Relaxed surfaces of Th2S3 (C2/m)

Miller indices refer to the conventional cell with roughly a = 6.8 Å, b = 11.8 Å, c = 6.9 Å, beta = 109.3°. A slab's termination, or an adsorbate's site, needn't be the most stable one. Unless it was free, the lattice is the bulk crystal's, which may come from another functional.

A (10-1) slab with O added as an adsorbate (1 O, 18 S and 12 Th atoms), relaxed in r2SCAN with the first 20 atoms held:
31
Lattice="8.0205 0 0 0 12.1126 0 0 0 21.3352" pbc="T T F"
S 0.319 4.186 6.14
S 0.319 7.927 6.14
S 4.286 4.077 6.438
S 4.286 8.035 6.438
S 0.44 0 6.629
S 3.937 0 6.595
Th 6.246 6.056 6.615
Th 2.212 2.18 6.73
Th 2.212 9.933 6.73
Th 2.266 6.056 6.894
S 6.241 6.056 9.274
Th 0.14 0 9.418
Th 4.151 0 9.418
S 6.215 2.016 9.353
Th 4.151 4 9.418
Th 4.151 8.112 9.418
S 6.215 10.096 9.353
S 2.086 2.016 9.482
S 2.086 10.096 9.482
S 2.06 6.056 9.562
Th 6.333 2.113 12.116
Th 6.332 9.996 12.115
S 4.549 -0.001 12.226
S 4.067 3.648 12.169
S 4.064 8.466 12.168
Th 5.832 6.054 12.27
S 0.073 12.11 12.265
Th 2.291 6.056 12.429
S 7.954 4.253 12.826
S 7.954 7.856 12.827
O 4.066 6.058 13.575

A (10-1) slab with O added as an adsorbate (1 O, 18 S and 12 Th atoms), relaxed in r2SCAN with the first 20 atoms held:
31
Lattice="8.0205 0 0 0 12.1126 0 0 0 21.3352" pbc="T T F"
S 0.319 4.186 6.14
S 0.319 7.927 6.14
S 4.286 4.077 6.438
S 4.286 8.035 6.438
S 0.44 0 6.629
S 3.937 0 6.595
Th 6.246 6.056 6.615
Th 2.212 2.18 6.73
Th 2.212 9.933 6.73
Th 2.266 6.056 6.894
S 6.241 6.056 9.274
Th 0.14 0 9.418
Th 4.151 0 9.418
S 6.215 2.016 9.353
Th 4.151 4 9.418
Th 4.151 8.112 9.418
S 6.215 10.096 9.353
S 2.086 2.016 9.482
S 2.086 10.096 9.482
S 2.06 6.056 9.562
Th 6.136 6.05 11.941
Th 6.165 2.194 12.138
S -0.001 0.196 12.166
S 4.358 0.15 12.152
Th 2.116 6.033 12.238
S 4.116 8.018 12.334
S 4.101 4.092 12.399
S 0.084 7.839 12.635
S 0.042 4.188 12.677
Th 6.233 10.116 12.81
O 6.151 10.332 14.664

A (10-1) slab with O added as an adsorbate (1 O, 18 S and 12 Th atoms), relaxed in r2SCAN with the first 20 atoms held:
31
Lattice="8.0205 0 0 0 12.1126 0 0 0 21.3352" pbc="T T F"
S 0.319 4.186 6.14
S 0.319 7.927 6.14
S 4.286 4.077 6.438
S 4.286 8.035 6.438
S 0.44 0 6.629
S 3.937 0 6.595
Th 6.246 6.056 6.615
Th 2.212 2.18 6.73
Th 2.212 9.933 6.73
Th 2.266 6.056 6.894
S 6.241 6.056 9.274
Th 0.14 0 9.418
Th 4.151 0 9.418
S 6.215 2.016 9.353
Th 4.151 4 9.418
Th 4.151 8.112 9.418
S 6.215 10.096 9.353
S 2.086 2.016 9.482
S 2.086 10.096 9.482
S 2.06 6.056 9.562
O 7.468 12.111 11.521
Th 6.314 6.057 11.943
S 4.291 0 12.102
Th 2.315 6.056 12.194
Th 6.414 1.837 12.409
S 4.373 4.012 12.364
S 4.373 8.1 12.365
Th 6.415 10.278 12.411
S 0.202 4.137 12.598
S 0.203 7.976 12.598
S 6.715 0.002 14.369

A (10-1) slab with OH added as an adsorbate (1 H, 1 O, 18 S and 12 Th atoms), relaxed in r2SCAN with the first 20 atoms held:
32
Lattice="8.0205 0 0 0 12.1126 0 0 0 21.3352" pbc="T T F"
S 0.319 4.186 6.14
S 0.319 7.927 6.14
S 4.286 4.077 6.438
S 4.286 8.035 6.438
S 0.44 0 6.629
S 3.937 0 6.595
Th 6.246 6.056 6.615
Th 2.212 2.18 6.73
Th 2.212 9.933 6.73
Th 2.266 6.056 6.894
S 6.241 6.056 9.274
Th 0.14 0 9.418
Th 4.151 0 9.418
S 6.215 2.016 9.353
Th 4.151 4 9.418
Th 4.151 8.112 9.418
S 6.215 10.096 9.353
S 2.086 2.016 9.482
S 2.086 10.096 9.482
S 2.06 6.056 9.562
Th 6.094 6.063 11.936
Th 6.142 2.213 12.108
S 4.377 0.088 12.189
S 7.949 0.109 12.19
Th 2.104 6.052 12.219
S 4.067 4.086 12.391
S 4.076 8.051 12.37
Th 6.177 10.032 12.467
S 0.059 7.907 12.577
S 0.003 4.21 12.738
O 6.122 10.165 14.556
H 6.105 10.257 15.507

A (10-1) slab (18 S and 12 Th atoms), relaxed in r2SCAN with the first 20 atoms held:
30
Lattice="8.0205 0 0 0 12.1126 0 0 0 21.3352" pbc="T T F"
S 0.319 4.186 6.14
S 0.319 7.927 6.14
S 4.286 4.077 6.438
S 4.286 8.035 6.438
S 0.44 0 6.629
S 3.937 0 6.595
Th 6.246 6.056 6.615
Th 2.212 2.18 6.73
Th 2.212 9.933 6.73
Th 2.266 6.056 6.894
S 6.241 6.056 9.274
Th 0.14 0 9.418
Th 4.151 0 9.418
S 6.215 2.016 9.353
Th 4.151 4 9.418
Th 4.151 8.112 9.418
S 6.215 10.096 9.353
S 2.086 2.016 9.482
S 2.086 10.096 9.482
S 2.06 6.056 9.562
Th 6.042 6.057 11.941
Th 6.097 2.179 12.103
Th 6.095 9.928 12.105
Th 2.061 6.053 12.222
S 4.372 12.111 12.237
S 7.865 12.109 12.205
S 4.023 4.075 12.396
S 4.019 8.035 12.396
S 7.985 4.188 12.71
S 7.988 7.924 12.699
